Crystal record: Ca2Rh2SnSiN2 (P21/m)

This crystal was derived from CaRhSiN (P4/nmm; itself a constructed crystal) by making a 2 + 2 superlattice of Si and Ge (100) planes (on the ordered crystal's own axes), then replacing Ge by Sn.

How was it computed?
r2SCAN: meta-GGA DFT, gave the structure
HSE06: hybrid DFT, relaxed for itself
PET-OMAD-S: machine-learned potential, relaxed for itself

Computing times, on virtual CPUs of a shared AMD EPYC server
Method | k-points | One run
r2SCAN | 8×4×4 | 3.1 min on 1 CPU
r2SCAN+D3(BJ) | 8×4×4 | 1.9 min on 1 CPU
HSE03 | 8×4×4 | 92 s on 8 CPUs
HSE06 | 8×4×4 | 1.8 min on 8 CPUs
PET-OMAD-S | n/a | under 1 s on 1 CPU
One run is the wall time to compute the 16-atom cell from scratch, at fixed geometry with those k-points, plus any analysis of its bands, orbitals and charges, which differs between methods.

HSE06 tends to make a metal's bands too wide and its moments too large, so a GGA is often nearer to measurement. The density of states is a broadened average over interpolated bands, and can be 20% or more from the value at the Fermi level itself.

Where are the atoms?
The crystal is monoclinic (P21/m). Its primitive cell in extended XYZ format, in Å:
16
Lattice="-3.8517 0 0 0 0.0248 -8.3074 0 -8.7323 0.0274" pbc="T T T"
N 0 -5.294 -6.787
N 0 -5.681 -1.98
N -1.926 -3.045 -0.069
N -1.926 -3.408 -3.569
Sn 0 -7.199 -6.23
Sn -1.926 -1.502 -4.127
Si 0 -7.374 -1.961
Si -1.926 -1.353 -0.088
Ca 0 -3.074 -6.658
Ca 0 -3.266 -2.015
Ca -1.926 -5.46 -0.035
Ca -1.926 -5.627 -3.699
Rh 0 -0.046 -0.058
Rh 0 -8.513 -4.023
Rh -1.926 -0.188 -6.334
Rh -1.926 -8.68 -1.991

What is known of its stability?
At 0 K, PBEsol in a DFT program finds no imaginary vibration at the zone centre.

What does the calculation predict?
Method | Formation energy (eV/atom) | Volume per atom (Å³) | Bulk modulus (GPa) | Density of states within 0.4 eV of E_F (states/eV per atom)
r2SCAN | −0.839 | 17.46 | n/a | 0.22
HSE06 | −0.793 | 17.44 | n/a | 0.14
PET-OMAD-S | −0.802 | 17.12 | 93 | n/a

It has no band gap in r2SCAN. It has none in HSE03 or HSE06 either.